Relaxed point defects in Ca3MgSb2N6 (C2/m)

Each is one defect in a periodic cell, named by the atoms that it adds and removes. Nearby atoms may have rearranged, and its site needn't be the most stable one. Unless it was free, the lattice is the bulk crystal's, which may come from another functional.

Mg in place of one N atom (Ca18Mg7N35Sb12, charge +3), loosely relaxed in r2SCAN+rVV10:
72
Lattice="0 -9.7455 0 6.5661 -4.8728 5.4709 -3.7463 0 10.95" pbc="T T T"
N 0.89 -1.656 1.548
N 0.991 -4.854 1.565
Mg 0.549 -9.411 1.775
Sb 1.898 -6.49 2.708
Sb 1.901 -3.25 2.742
Mg -0.919 -4.829 2.759
Mg 2.373 -9.836 3.166
N 0.046 -9.647 3.808
N 2.905 -8.03 3.941
N -0.001 -6.516 3.942
N 2.732 -4.894 3.871
N 0.063 -3.143 3.9
N 2.931 -11.53 3.989
Ca 0.949 -11.316 5.501
Ca -1.839 -9.729 5.485
Ca 0.946 -8.119 5.494
Ca 3.727 -6.434 5.476
Ca 0.94 -4.845 5.477
Ca 3.763 -3.302 5.525
Ca 3.846 -9.724 5.623
N 1.937 -9.708 7.029
N -0.963 -8.023 7.017
N 4.658 -8.01 7.041
N 1.859 -6.52 7.039
N 5.006 -4.779 6.999
N -0.959 -1.688 7.004
N 4.641 -11.406 7.074
N -0.853 -4.848 7.051
N 1.852 -3.152 7.063
Sb -2.77 -1.659 8.131
Sb 2.713 -11.29 8.227
Mg -0.006 -9.719 8.195
Sb -2.77 -8.092 8.173
Sb 2.797 -8.076 8.21
Sb 0.005 -6.462 8.204
Sb 5.611 -6.544 8.224
Mg -2.806 -4.858 8.209
Sb -0.008 -3.234 8.215
Mg 2.736 -4.847 8.256
Sb 5.398 -12.807 8.396
N -1.93 -9.724 9.348
N 0.95 -11.404 9.386
N 3.653 -9.707 9.358
N 1.003 -8.009 9.365
N -1.836 -6.556 9.382
N 3.823 -6.498 9.364
N 0.854 -4.847 9.376
N -1.836 -3.15 9.365
N 3.702 -12.886 9.453
Ca 4.691 -8.164 10.927
Ca -0.842 -8.148 10.858
Ca -3.729 -6.44 10.931
Ca 1.9 -6.413 10.933
Ca -0.951 -4.857 10.921
Ca -3.732 -3.288 10.92
Ca -0.961 -11.287 10.954
Ca 4.654 -11.252 11.013
Ca 1.869 -9.736 10.954
Ca 1.839 -3.283 10.965
N 2.775 -11.43 12.501
N 2.795 -8.066 12.463
N -0.018 -6.576 12.471
N 2.911 -4.866 12.515
N -0.051 -3.164 12.513
N 0.049 -9.734 12.558
Sb 0.98 -8.12 13.645
Mg 0.871 -4.882 13.569
Sb 1.002 -11.402 13.69
N 1.925 -12.893 14.825
N 1.883 -6.637 14.771
N 1.801 -9.757 14.853
Ca 2.618 -4.966 15.888

Mg in place of one N atom (Ca18Mg7N35Sb12, charge +5), loosely relaxed in r2SCAN+rVV10:
72
Lattice="0 -9.7455 0 6.5661 -4.8728 5.4709 -3.7463 0 10.95" pbc="T T T"
N 0.855 -1.83 1.524
N 1.019 -4.909 1.605
Mg 0.673 -9.656 1.763
Sb 1.997 -6.318 2.85
Mg -0.899 -4.869 2.757
Sb 1.904 -3.213 2.752
Sb -0.939 -1.746 2.772
Mg 2.407 -9.749 3.332
N 0.131 -9.652 3.769
N 0.079 -6.576 3.845
N 2.889 -7.92 3.949
N 2.784 -4.808 3.945
N 0.067 -3.18 3.927
N 2.92 -11.515 3.993
Ca 0.945 -11.33 5.519
Ca -1.832 -9.732 5.497
Ca 0.948 -8.114 5.534
Ca 3.766 -6.412 5.541
Ca 0.956 -4.821 5.526
Ca 3.773 -3.272 5.535
Ca 3.867 -9.74 5.69
N 5.177 -4.719 6.941
N 1.936 -9.717 7.032
N -0.97 -8.017 7.014
N 1.869 -6.514 7.049
N -0.862 -4.85 7.041
N -0.975 -1.685 7.012
N 4.683 -11.426 7.089
N 4.658 -8.028 7.052
N 1.862 -3.163 7.074
Sb 2.715 -11.309 8.238
Mg -0.009 -9.731 8.19
Sb -2.786 -8.074 8.158
Sb 2.795 -8.091 8.211
Sb -0.005 -6.451 8.196
Sb -0.021 -3.23 8.217
Mg 2.688 -4.846 8.296
Sb 5.411 -12.879 8.373
N 3.836 -6.481 9.345
N -1.863 -3.157 9.343
N 3.727 -12.918 9.446
N 0.944 -11.411 9.387
N -1.943 -9.7 9.375
N 3.65 -9.726 9.364
N 1.007 -8.004 9.358
N -1.861 -6.546 9.37
N 0.834 -4.849 9.379
Ca -0.799 -8.135 10.774
Ca -0.968 -11.307 10.923
Ca 4.677 -8.173 10.932
Ca 1.901 -6.403 10.922
Ca -0.974 -4.845 10.905
Ca 4.647 -11.26 10.996
Ca 1.843 -9.741 10.955
Ca 1.835 -3.281 10.958
N 2.751 -8.061 12.445
N 2.75 -11.408 12.481
N -0.107 -6.575 12.478
N 2.9 -4.864 12.514
N -0.064 -3.161 12.511
N -0.101 -9.687 12.561
Mg 3.743 -9.725 13.646
Sb 0.946 -8.102 13.63
Sb 3.774 -6.534 13.596
Mg 0.891 -4.833 13.556
Sb 0.957 -11.398 13.676
N 1.859 -6.637 14.744
N 1.918 -12.863 14.803
N 1.736 -9.748 14.814
Ca 2.583 -4.952 15.827
Ca 2.81 -11.27 16.333
Ca 2.816 -8.188 16.347

Mg in place of one N atom (Ca18Mg7N35Sb12, charge -1), loosely relaxed in r2SCAN+rVV10:
72
Lattice="0 -9.7455 0 6.5661 -4.8728 5.4709 -3.7463 0 10.95" pbc="T T T"
Ca 0.036 -6.486 0.06
N 1.005 -4.754 1.498
N 0.922 -1.646 1.563
Mg 0.286 -9.224 1.87
Sb 1.944 -6.503 2.649
Sb 1.904 -3.257 2.728
Mg -0.95 -4.72 2.787
Mg 2.261 -9.935 3.013
N 0.138 -9.872 3.902
N 2.798 -4.847 3.876
N 0.069 -3.157 3.902
N 2.977 -11.555 3.986
N 3.021 -8.202 3.964
N -0.246 -6.209 4.216
Ca 0.933 -8.107 5.34
Ca -1.801 -9.71 5.383
Ca 3.703 -6.496 5.441
Ca -1.837 -3.314 5.426
Ca 0.988 -11.349 5.486
Ca 3.8 -9.732 5.538
Ca 6.543 -8.155 5.475
Ca 0.965 -4.82 5.479
Ca 3.851 -3.336 5.596
N 4.868 -5.057 6.889
N 1.875 -9.678 7.016
N -0.969 -8.022 7.007
N 1.832 -6.542 7.022
N -0.948 -1.713 6.981
N 4.499 -11.228 7.085
N 4.637 -8.064 7.058
N -0.845 -4.834 7.099
N 1.862 -3.151 7.09
Sb -2.758 -1.669 8.104
Sb 2.684 -11.245 8.223
Mg -0.02 -9.709 8.152
Sb -2.764 -8.121 8.175
Sb 2.785 -8.074 8.19
Sb 0.017 -6.472 8.201
Sb 5.624 -6.527 8.208
Mg 2.851 -4.839 8.204
Sb 0.006 -3.24 8.224
Mg -2.798 -4.863 8.253
Sb 5.448 -12.427 8.45
N -1.907 -9.765 9.273
N 3.682 -12.807 9.446
N 0.919 -11.387 9.39
N 3.57 -9.656 9.382
N 0.977 -8.007 9.365
N -1.818 -6.57 9.377
N 3.811 -6.518 9.381
N 0.883 -4.852 9.381
N -1.828 -3.146 9.376
Ca -0.901 -8.196 10.895
Ca 1.92 -6.434 10.921
Ca -0.936 -4.867 10.928
Ca 1.853 -3.284 10.946
Ca -0.989 -11.269 10.984
Ca 1.854 -9.726 10.958
Ca 4.586 -11.213 11.098
N 2.833 -8.099 12.45
N 0.059 -6.587 12.438
N 2.763 -11.449 12.522
N 2.937 -4.872 12.465
N -0.025 -3.176 12.491
N 0.127 -9.792 12.558
Mg 0.905 -4.898 13.58
Sb 1.016 -11.427 13.713
Sb 0.99 -8.171 13.668
N 1.918 -6.642 14.732
N 1.957 -12.93 14.821
N 1.881 -9.806 14.874
Ca 2.692 -5.01 15.957

Mg in place of one N atom (Ca18Mg7N35Sb12, charge +2, atomic moments summing to 0.7 μB), loosely relaxed in r2SCAN+rVV10:
72
Lattice="0 -9.7455 0 6.5661 -4.8728 5.4709 -3.7463 0 10.95" pbc="T T T"
Ca 0.014 -6.419 0.011
N 1.002 -4.814 1.561
N 0.922 -1.604 1.559
Mg 0.356 -9.383 1.875
Sb 1.918 -6.492 2.694
Mg -0.931 -4.771 2.768
Sb 1.91 -3.249 2.752
Mg 2.311 -9.9 3.084
N 0.068 -9.771 3.89
N 2.9 -8.076 3.921
N 2.748 -4.9 3.867
N 0.066 -3.156 3.906
N 2.954 -11.543 3.999
N -0.013 -6.406 4.022
Ca 0.96 -11.333 5.509
Ca -1.827 -9.718 5.457
Ca 0.928 -8.131 5.456
Ca 3.709 -6.473 5.477
Ca 0.962 -4.833 5.498
Ca -1.866 -3.294 5.468
Ca 3.8 -9.707 5.577
Ca 3.799 -3.322 5.566
N 4.896 -4.957 6.944
N 1.907 -9.694 7.043
N -0.966 -8.017 7.033
N 1.846 -6.541 7.048
N -0.955 -1.695 7.018
N 4.564 -11.303 7.069
N 4.65 -8.047 7.058
N -0.845 -4.844 7.075
N 1.861 -3.151 7.084
Sb -2.763 -1.662 8.137
Sb 2.697 -11.266 8.231
Mg -0.014 -9.714 8.199
Sb -2.765 -8.099 8.19
Sb 2.788 -8.083 8.221
Sb 5.585 -6.554 8.241
Sb 0.018 -6.462 8.219
Mg -2.8 -4.857 8.237
Mg 2.804 -4.85 8.229
Sb 0.007 -3.241 8.233
Sb 5.419 -12.619 8.394
N 0.945 -11.401 9.402
N -1.918 -9.726 9.352
N 3.634 -9.694 9.383
N 0.989 -8.011 9.384
N -1.83 -6.56 9.403
N 3.808 -6.518 9.392
N 0.877 -4.846 9.389
N -1.83 -3.151 9.381
N 3.72 -12.838 9.452
Ca -0.852 -8.159 10.894
Ca 1.912 -6.419 10.939
Ca -0.934 -4.857 10.932
Ca -3.739 -3.273 10.948
Ca -0.954 -11.284 10.969
Ca 4.655 -11.232 11.046
Ca 1.871 -9.733 10.967
Ca 1.862 -3.281 10.966
N 2.781 -11.435 12.524
N 2.809 -8.075 12.476
N 0.019 -6.574 12.468
N 2.924 -4.867 12.521
N -0.028 -3.169 12.524
N 0.086 -9.753 12.565
Mg 0.891 -4.891 13.584
Sb 1.015 -11.412 13.711
Sb 0.983 -8.134 13.655
N 1.889 -6.641 14.773
N 1.949 -12.902 14.861
N 1.819 -9.759 14.872
Ca 2.642 -5.001 15.927

Mg in place of one N atom (Ca18Mg7N35Sb12, charge +4, atomic moments summing to 0.4 μB), loosely relaxed in r2SCAN+rVV10:
72
Lattice="0 -9.7455 0 6.5661 -4.8728 5.4709 -3.7463 0 10.95" pbc="T T T"
N 0.884 -1.712 1.541
N 1.014 -4.88 1.591
Mg 0.544 -9.51 1.768
Sb 1.97 -6.373 2.803
Mg -0.914 -4.844 2.751
Sb 1.906 -3.213 2.752
Mg 2.38 -9.806 3.19
N 0.061 -9.644 3.791
N 2.88 -7.983 3.923
N 0.054 -6.546 3.876
N 2.765 -4.839 3.919
N 0.066 -3.158 3.909
N 2.928 -11.508 3.994
Ca 0.945 -11.32 5.507
Ca -1.841 -9.733 5.492
Ca 0.947 -8.124 5.509
Ca 3.745 -6.431 5.51
Ca 0.952 -4.831 5.506
Ca 3.77 -3.288 5.527
Ca 3.85 -9.735 5.636
N 1.937 -9.716 7.029
N -0.962 -8.022 7.012
N 4.658 -8.025 7.048
N 1.863 -6.524 7.043
N -0.853 -4.85 7.047
N 5.028 -4.781 6.984
N -0.965 -1.691 7.003
N 4.66 -11.417 7.079
N 1.855 -3.154 7.065
Sb -2.775 -1.658 8.128
Sb 2.712 -11.3 8.233
Mg -0.009 -9.726 8.192
Sb -2.773 -8.089 8.163
Sb 2.79 -8.092 8.214
Sb 5.609 -6.575 8.235
Sb 0.002 -6.46 8.203
Sb -0.009 -3.231 8.218
Mg 2.727 -4.848 8.263
Sb 5.386 -12.841 8.387
N -1.935 -9.719 9.347
N 0.948 -11.405 9.386
N 3.658 -9.721 9.358
N 0.998 -8.012 9.365
N -1.843 -6.557 9.375
N 3.822 -6.503 9.357
N 0.85 -4.849 9.375
N -1.845 -3.152 9.358
N 3.71 -12.893 9.46
Ca -0.838 -8.154 10.83
Ca -0.96 -11.286 10.941
Ca 4.683 -8.171 10.932
Ca -3.73 -6.433 10.907
Ca 1.897 -6.412 10.924
Ca -0.96 -4.852 10.905
Ca 4.653 -11.257 11.011
Ca 1.864 -9.738 10.951
Ca 1.838 -3.28 10.96
N 2.77 -11.422 12.495
N 2.778 -8.06 12.458
N -0.072 -6.573 12.479
N 2.899 -4.869 12.513
N -0.057 -3.159 12.515
N 0.025 -9.719 12.557
Sb 0.973 -8.117 13.64
Mg 0.887 -4.853 13.565
Sb 0.991 -11.394 13.683
Mg 3.758 -9.729 13.67
N 1.926 -12.879 14.814
N 1.787 -9.752 14.844
N 1.868 -6.637 14.762
Ca 2.608 -4.96 15.863
Ca 2.831 -8.17 16.381

Sb in place of one Ca atom (Ca17Mg6N36Sb13, charge +3), loosely relaxed in r2SCAN+rVV10:
72
Lattice="0 -9.7455 0 6.5661 -4.8728 5.4709 -3.7463 0 10.95" pbc="T T T"
Sb 0.002 -6.51 0.002
N 0.84 -7.968 1.407
N 0.91 -5.071 1.4
N 0.92 -1.703 1.562
Sb 1.857 -6.492 2.71
Mg 1.915 -9.772 2.768
Sb 1.911 -3.148 2.78
N 2.692 -4.853 3.821
N 2.872 -11.422 3.936
N -0.06 -9.719 3.859
N 2.838 -8.045 3.862
N 0.051 -6.586 3.88
N 0.064 -3.188 3.871
Ca 0.921 -11.31 5.48
Ca -1.873 -9.743 5.474
Ca 3.759 -9.746 5.492
Ca 0.943 -8.176 5.463
Ca -1.873 -6.444 5.477
Ca 3.741 -6.446 5.469
Ca 0.924 -4.873 5.453
Ca 6.564 -4.928 5.469
Ca 3.721 -3.313 5.501
N 4.855 -11.463 6.87
N 4.651 -8.051 7.025
N 1.856 -6.571 7.017
N 4.764 -4.879 7.042
N 1.824 -3.167 7.039
N -0.993 -1.7 7.033
N 1.952 -9.75 7.052
N -0.978 -8.006 7.098
N -0.865 -4.902 7.079
Sb 5.62 -12.998 8.19
Sb 2.715 -11.354 8.248
Mg 5.635 -9.761 8.173
Mg -0.011 -9.734 8.224
Sb -2.798 -8.123 8.231
Sb 2.844 -8.119 8.205
Sb 0.105 -6.48 8.175
Sb 5.624 -6.501 8.198
Mg -2.815 -4.887 8.248
Mg 2.829 -4.862 8.198
Sb -0.023 -3.247 8.216
Sb -2.803 -1.627 8.226
N 3.798 -12.871 9.32
N 3.685 -9.768 9.341
N 0.965 -11.436 9.404
N -1.945 -9.742 9.381
N 0.994 -8.03 9.382
N 3.812 -6.568 9.39
N 0.869 -4.87 9.37
N -1.83 -3.17 9.394
N -2.039 -6.579 9.549
Ca -0.908 -8.182 10.926
Ca 4.691 -8.185 10.948
Ca 1.899 -6.439 10.947
Ca -0.939 -4.875 10.929
Ca -3.745 -3.316 10.949
Ca -0.921 -11.318 10.951
Ca 1.892 -9.744 10.964
Ca 1.873 -3.303 10.96
N 2.767 -11.464 12.542
N -0.051 -6.556 12.49
N 0.122 -9.733 12.595
N 2.757 -8.069 12.552
N 2.88 -4.85 12.563
N -0.018 -3.174 12.554
Sb 0.913 -8.033 13.648
Sb 0.962 -11.36 13.708
Mg 0.903 -4.904 13.651
N 1.9 -6.565 14.859
N 1.977 -12.826 15.014
N 1.903 -9.922 15.01

Sb in place of one Ca atom (Ca17Mg6N36Sb13, charge +1), loosely relaxed in r2SCAN+rVV10:
72
Lattice="0 -9.7455 0 6.5661 -4.8728 5.4709 -3.7463 0 10.95" pbc="T T T"
Ca 0.001 -3.412 -0.001
Ca 0.001 -0.077 0.002
N 0.82 -7.945 1.435
N 0.901 -1.71 1.566
N 1.078 -4.814 1.689
Mg 1.895 -9.77 2.745
Sb -0.929 -1.641 2.736
Sb 1.895 -6.446 2.778
Mg -0.921 -4.871 2.756
Sb 1.898 -3.215 2.784
N 2.875 -11.42 3.926
N -0.057 -9.722 3.871
N 2.822 -8.048 3.854
N 0.046 -6.575 3.905
N 0.045 -3.151 3.945
N 2.781 -4.869 3.959
Ca 0.937 -11.306 5.489
Ca 3.796 -9.769 5.479
Ca 0.953 -8.178 5.47
Ca 3.768 -6.473 5.478
Ca -1.873 -6.442 5.474
Ca 0.939 -4.867 5.481
Ca 3.731 -3.315 5.501
Ca -1.873 -0.013 5.474
N 4.677 -11.482 7.043
N 1.968 -9.752 7.043
N -0.969 -8.053 7.029
N 4.662 -8.077 7.04
N 1.845 -6.579 7.034
N 1.825 -3.181 7.045
N -0.983 -1.702 7.044
N -0.866 -4.892 7.054
N 4.768 -4.882 7.052
Sb 5.593 -13.005 8.238
Sb 2.783 -11.376 8.228
Mg 0.002 -9.753 8.213
Sb -2.777 -8.13 8.182
Sb 2.832 -8.129 8.208
Sb 0.038 -6.499 8.195
Mg 2.816 -4.881 8.209
Sb -0.012 -3.256 8.212
N 3.787 -12.922 9.396
N 0.974 -11.443 9.388
N 3.683 -9.757 9.368
N -1.95 -9.744 9.366
N 0.991 -8.045 9.377
N -1.872 -6.596 9.388
N 3.804 -6.567 9.378
N 0.853 -4.873 9.378
N -1.842 -3.194 9.38
Ca -0.947 -11.342 10.942
Ca 1.877 -9.736 10.939
Ca -0.917 -8.184 10.923
Ca 4.69 -8.175 10.946
Sb -3.746 -6.558 10.946
Ca 1.886 -6.432 10.933
Ca -0.97 -4.894 10.942
Ca 1.867 -3.303 10.95
N 2.773 -11.453 12.514
N 0.031 -9.743 12.468
N 2.774 -8.029 12.474
N -0.053 -6.549 12.498
N 2.878 -4.855 12.549
N -0.002 -3.172 12.561
Sb 0.926 -11.317 13.644
Sb 0.922 -8.088 13.636
Mg 3.74 -9.743 13.666
Sb 3.749 -6.513 13.686
Mg 0.927 -4.894 13.68
N 1.749 -9.681 14.729
N 1.918 -6.572 14.855
N 1.997 -12.816 14.979

Sb in place of one Mg atom (Ca36Mg11N72Sb25, charge +3), relaxed in r2SCAN+rVV10:
144
Lattice="-10.3124 4.8728 5.479 -4.693 4.8728 -10.9459 -7.4993 -9.7455 5.4777" pbc="T T T"
N -6.494 4.89 -9.379
Sb -8.442 1.633 -8.213
Sb -5.633 3.223 -8.21
Mg -8.447 4.863 -8.216
N -10.387 4.88 -7.054
N -7.586 -0.004 -7.046
N -10.269 1.697 -7.034
N -7.456 3.184 -7.039
Ca -12.169 -1.596 -5.55
Ca -12.168 1.594 -5.55
Ca -9.393 0.003 -5.485
Ca -6.568 1.569 -5.475
Ca -9.37 3.313 -5.484
Ca -12.19 4.883 -5.479
Ca -6.569 4.862 -5.459
Ca -9.389 6.433 -5.455
N -11.308 -3.158 -3.882
N -8.498 -1.686 -3.919
N -14.056 -1.603 -3.875
N -11.276 0 -3.868
N -5.557 -0.001 -3.893
N -14.056 1.604 -3.874
N -8.5 1.687 -3.92
N -2.861 1.7 -3.914
N -11.309 3.156 -3.882
N -5.676 3.174 -3.911
N -13.994 4.856 -3.898
N -8.371 4.866 -3.885
N -16.921 6.569 -3.905
N -11.303 6.562 -3.9
N -14.113 8.053 -3.9
Mg -10.309 -4.883 -2.727
Sb -13.129 -3.306 -2.732
Sb -7.485 -3.254 -2.733
Sb -15.996 -1.663 -2.728
Sb -10.26 -1.663 -2.733
Sb -13.13 -0.001 -2.731
Mg -7.49 0.002 -2.738
Sb -4.689 1.629 -2.737
Sb -15.997 1.663 -2.728
Sb -10.261 1.663 -2.732
Sb -13.128 3.307 -2.729
Sb -7.487 3.251 -2.734
Mg -15.949 4.883 -2.734
Mg -10.311 4.883 -2.723
Sb -13.126 6.522 -2.728
N -12.264 -4.856 -1.563
N -14.949 -3.156 -1.579
N -6.53 -1.696 -1.567
N -12.201 -1.604 -1.587
N -14.981 0 -1.592
N -9.476 0 -1.599
N -3.822 0.012 -1.569
N -12.202 1.603 -1.587
N -6.531 1.696 -1.567
N -14.95 3.158 -1.579
N -12.264 4.855 -1.559
N -14.957 6.565 -1.56
N -9.352 -3.172 -1.55
N -17.758 -1.687 -1.542
N -17.76 1.687 -1.543
N -9.353 3.169 -1.547
Ca -11.253 -6.439 0.008
Ca -8.439 -4.875 0.007
Ca -11.261 -3.293 0.021
Ca -5.623 -3.302 0.003
Ca -19.689 -1.569 0.014
Ca -8.425 -1.571 0.008
Ca -2.813 -1.568 -0.002
Ca -16.865 -0.003 0.023
Ca -5.621 0.001 -0.003
Ca -19.682 1.558 0.001
Ca -8.428 1.572 0.013
Ca -2.805 1.58 -0.02
Ca -16.888 3.316 0.016
Ca -11.26 3.293 0.027
Ca -14.066 4.889 0.022
Ca -8.444 4.872 0.01
Ca -11.252 6.441 0.009
Ca -14.089 -1.594 0.089
Ca -11.212 0 0.091
Ca -14.088 1.596 0.088
N -7.541 -6.571 1.566
N -10.246 -4.864 1.574
N -13.167 -3.186 1.577
N -7.541 -3.175 1.563
N -15.989 -1.697 1.572
N -10.356 -1.696 1.567
N -4.727 -1.692 1.563
N -18.672 0.005 1.584
N -13.057 0.001 1.59
N -7.422 0.004 1.575
N -15.989 1.699 1.568
N -10.353 1.693 1.574
N -4.712 1.704 1.554
N -13.163 3.187 1.576
N -7.534 3.176 1.574
N -10.243 4.861 1.576
Sb -9.377 -6.505 2.724
Mg -12.195 -4.873 2.732
Mg -6.561 -4.872 2.72
Sb -9.373 -3.242 2.726
Sb -6.558 -1.625 2.725
Sb -6.578 1.622 2.74
Sb -9.375 3.243 2.744
Mg -12.188 4.873 2.743
Sb -15.008 -3.247 2.759
Sb -17.816 -1.633 2.751
Sb -12.192 -1.631 2.76
Mg -15.004 0 2.764
Mg -9.37 0 2.753
Sb -12.188 1.633 2.761
Sb -15 3.255 2.755
N -8.401 -8.059 3.909
N -11.212 -6.566 3.912
N -5.576 -6.572 3.916
N -14.143 -4.877 3.909
N -8.507 -4.874 3.895
N -16.838 -3.18 3.921
N -11.208 -3.177 3.918
N -19.649 -1.696 3.922
N -14.024 -1.697 3.921
N -8.398 -1.687 3.908
N -16.955 0.002 3.906
N -11.319 -0.009 3.911
N -14.024 1.699 3.919
N -8.389 1.699 3.918
N -11.204 3.173 3.921
Ca -10.353 -4.873 5.394
Ca -13.136 -6.445 5.472
Ca -13.14 -3.302 5.477
Ca -15.941 -1.57 5.481
Ca -10.304 -1.579 5.463
Ca -13.126 0.002 5.477
Ca -10.311 1.566 5.477
Ca -10.311 4.857 5.464
N -12.213 -1.701 7.035
N -12.088 -4.873 7.084
N -15.035 -3.177 7.051
N -14.922 -0.001 7.058
Mg -14.074 -4.874 8.222
Sb -16.877 -3.254 8.208
Sb -14.08 -1.618 8.217
N -16.008 -4.872 9.378

Mg in place of one Sb atom (Ca36Mg13N72Sb23, charge -3), relaxed in r2SCAN+rVV10:
144
Lattice="-10.3124 4.8728 5.479 -4.693 4.8728 -10.9459 -7.4993 -9.7455 5.4777" pbc="T T T"
N -6.537 4.795 -9.415
Sb -8.433 1.638 -8.207
Sb -5.631 3.331 -8.206
Mg -8.397 4.904 -8.207
N -7.585 -0.002 -7.037
N -10.282 1.69 -7.03
N -7.485 3.168 -7.021
N -10.413 4.864 -7.046
Ca -9.385 -0.014 -5.455
Ca -12.199 1.564 -5.466
Ca -6.557 1.585 -5.483
Ca -9.377 3.309 -5.476
Ca -12.198 4.879 -5.465
Ca -9.391 6.457 -5.483
Ca -12.188 -4.819 -5.373
Ca -12.235 -1.596 -5.373
N -11.198 -3.171 -3.958
N -14.162 -1.615 -3.957
N -8.45 -1.679 -3.9
N -11.182 0.025 -3.903
N -5.549 0.002 -3.895
N -14.111 1.717 -3.908
N -8.479 1.704 -3.916
N -2.848 1.683 -3.898
N -11.293 3.185 -3.909
N -5.67 3.177 -3.903
N -13.994 4.873 -3.897
N -8.36 4.873 -3.895
N -16.929 6.538 -3.895
N -11.305 6.567 -3.9
N -14.092 8.044 -3.912
Mg -10.366 -4.841 -2.73
Mg -13.132 -3.241 -2.73
Sb -7.513 -3.235 -2.736
Sb -15.871 -1.67 -2.73
Sb -10.387 -1.671 -2.732
Mg -13.129 -0.056 -2.731
Mg -7.51 -0.003 -2.735
Sb -15.942 1.615 -2.731
Sb -10.31 1.617 -2.733
Sb -4.684 1.629 -2.723
Sb -13.129 3.245 -2.732
Sb -7.494 3.247 -2.745
Mg -15.944 4.885 -2.727
Mg -10.315 4.876 -2.735
Sb -13.144 6.512 -2.725
N -17.808 -1.678 -1.561
N -6.515 -1.696 -1.55
N -15.074 0.023 -1.56
N -9.423 0.02 -1.579
N -3.826 -0.004 -1.574
N -17.768 1.702 -1.553
N -12.144 1.718 -1.558
N -6.519 1.698 -1.554
N -14.961 3.179 -1.554
N -9.33 3.186 -1.561
N -12.259 4.874 -1.568
N -14.96 6.536 -1.558
N -12.225 -4.951 -1.519
N -15.061 -3.171 -1.502
N -9.315 -3.189 -1.547
N -12.096 -1.614 -1.506
Ca -14.074 -4.822 -0.086
Ca -11.289 -3.312 -0.079
Ca -14.022 -1.598 -0.089
Ca -11.259 -6.456 0.001
Ca -8.456 -4.872 0.001
Ca -5.634 -3.307 0.004
Ca -19.703 -1.558 0.014
Ca -8.456 -1.568 -0.01
Ca -2.811 -1.582 0.014
Ca -16.868 -0.019 -0.007
Ca -11.237 0.002 -0.011
Ca -5.618 0 0.012
Ca -19.679 1.583 0.025
Ca -14.057 1.558 0.001
Ca -8.43 1.574 -0.001
Ca -16.871 3.303 0.012
Ca -11.246 3.306 0.006
Ca -14.063 4.87 0.005
Ca -11.253 6.442 0.013
Ca -2.779 1.56 0.087
N -7.544 -6.566 1.568
N -10.246 -4.877 1.587
N -13.174 -3.173 1.566
N -7.55 -3.177 1.563
N -15.983 -1.692 1.578
N -10.356 -1.706 1.567
N -4.751 -1.706 1.564
N -18.659 -0.007 1.585
N -13.047 0.001 1.581
N -7.437 0 1.577
N -15.976 1.691 1.57
N -10.35 1.703 1.57
N -4.754 1.684 1.554
N -13.167 3.176 1.568
N -7.551 3.182 1.561
N -10.24 4.878 1.582
Mg -12.194 -4.871 2.725
Sb -15.001 -3.238 2.726
Sb -9.386 -3.249 2.734
Sb -17.817 -1.627 2.747
Sb -12.193 -1.632 2.724
Sb -6.568 -1.629 2.739
Mg -15.001 -0.006 2.733
Mg -9.376 0.002 2.741
Sb -12.186 1.627 2.742
Sb -6.555 1.641 2.743
Sb -15.004 3.24 2.747
Sb -9.377 -6.502 2.76
Mg -6.568 -4.877 2.754
Sb -9.379 3.249 2.753
Mg -12.186 4.877 2.764
N -8.393 -8.043 3.92
N -11.209 -6.579 3.921
N -5.58 -6.562 3.91
N -14.134 -4.87 3.904
N -8.515 -4.868 3.903
N -16.831 -3.182 3.923
N -11.22 -3.168 3.912
N -19.63 -1.704 3.927
N -14.024 -1.693 3.917
N -8.404 -1.696 3.916
N -16.948 0.001 3.914
N -11.323 0.001 3.903
N -14.026 1.684 3.911
N -8.403 1.695 3.919
N -11.21 3.18 3.912
Ca -13.107 -6.441 5.493
Ca -15.934 -4.872 5.483
Ca -10.326 -4.869 5.491
Ca -13.129 -3.3 5.481
Ca -15.944 -1.569 5.482
Ca -10.318 -1.564 5.477
Ca -13.128 0 5.482
Ca -10.327 1.59 5.498
N -15.048 -3.176 7.045
N -12.233 -1.69 7.042
N -12.14 -4.854 7.061
N -14.933 -0.002 7.056
Mg -14.054 -4.877 8.22
Sb -16.878 -3.236 8.24
Sb -14.063 -1.627 8.222
N -16.022 -4.869 9.381
